Relaxed structures: GaAs0.5Sb0.5/AlAs on In0.05Ga0.95As(001)

Each layer is strained to the substrate's lattice, and an alloy is one quasirandom cell.

Bulk AlAs, strained in its (001) plane (AlAs), relaxed in r2SCAN+rVV10:
{"group": "I-4m2", "cell": {"a": 4.011, "c": 5.657}, "sites": [["Al", "2a", 0, 0, 0], ["As", "2d", 0, 0.5, 0.75]]}

A superlattice of the two layers (24 Al, 38 As, 24 Ga and 10 Sb atoms), relaxed in r2SCAN:
96
Lattice="8.0228 0 0 0 8.0228 0 0 0 35.1524" pbc="T T T"
Ga 8.018 0.021 0.825
Ga 4.092 4.014 0.793
Ga 7.956 3.985 0.76
Ga 4.013 0 0.858
As 1.988 0.022 2.273
As 6.03 0.013 2.265
Sb 1.997 4.001 2.321
As 6.038 3.994 2.263
Ga 6.022 1.999 3.724
Ga 6.075 6.017 3.657
Ga 2.005 1.897 3.842
Ga 1.916 6.139 3.776
As 4.049 1.953 5.214
As 7.989 1.971 5.209
As 7.972 6.059 5.203
Sb 4.034 6.046 5.267
Ga 8.015 4.016 6.572
Ga 7.935 0.004 6.689
Ga 4.009 3.879 6.694
Ga 4.121 0.11 6.815
Sb 1.979 0.037 8.287
As 6.066 0.051 8.265
Sb 1.963 3.966 8.269
Sb 6.05 3.982 8.267
Ga 6.018 6.137 9.726
Ga 6.115 1.906 9.847
Ga 2.016 6.008 9.848
Ga 1.888 2.005 9.969
Sb 4.041 1.972 11.429
As 7.972 1.955 11.426
Sb 7.986 6.045 11.408
Sb 4.058 6.062 11.427
Ga 7.911 3.9 12.876
Ga 8.021 0.09 13.006
Ga 4.147 4.015 13
Ga 4.006 0.008 13.126
Sb 1.976 3.987 14.421
As 1.963 0.048 14.495
As 6.054 0.034 14.485
As 6.072 3.974 14.479
Ga 6.126 6.018 15.851
Ga 1.882 6.1 15.917
Ga 2.004 1.949 16.036
Ga 6.028 2 15.97
As 4.031 1.989 17.431
As 8.01 1.995 17.438
Sb 4.021 6.025 17.374
As 7.998 6.032 17.429
Al 8.021 4.01 18.844
Al 8.003 0.004 18.869
Al 4.031 0.081 18.945
Al 4.011 3.923 18.919
As 1.986 0.013 20.308
As 6.038 0.014 20.345
As 1.985 3.997 20.306
As 6.036 3.998 20.31
Al 1.985 2.005 21.748
Al 2.005 6.016 21.721
Al 6.018 6.01 21.734
Al 6.037 2.014 21.761
As 0.003 2.008 23.191
As 4.008 2.008 23.154
As 0.003 6.015 23.156
As 4.008 6.015 23.151
Al 4.011 -0.001 24.578
Al 0.002 4.019 24.594
Al 4.01 4.012 24.58
Al 0.001 8.015 24.591
As 2.009 4.014 26.007
As 6.014 4.014 26.007
As 2.009 8.02 26.008
As 6.014 8.02 26.008
Al 2.007 2.008 27.427
Al 6.017 2.006 27.43
Al 2.007 6.015 27.43
Al 6.016 6.016 27.433
As 0.003 2.009 28.852
As 4.009 2.008 28.853
As 0.003 6.014 28.853
As 4.009 6.013 28.85
Al 0.009 0 30.27
Al 0.001 4.011 30.283
Al 4.011 4.014 30.28
Al 4.004 8.019 30.266
As 2.009 4.014 31.709
As 6.015 4.014 31.706
As 2.01 8.019 31.705
As 6.015 8.018 31.669
Al 2.017 2.005 33.125
Al 6.005 1.985 33.098
Al 2.007 6.017 33.141
Al 6.018 6.037 33.114
As 4.025 1.99 34.548
As 8.009 1.986 34.503
As 4.027 6.035 34.549
As 8.01 6.032 34.546
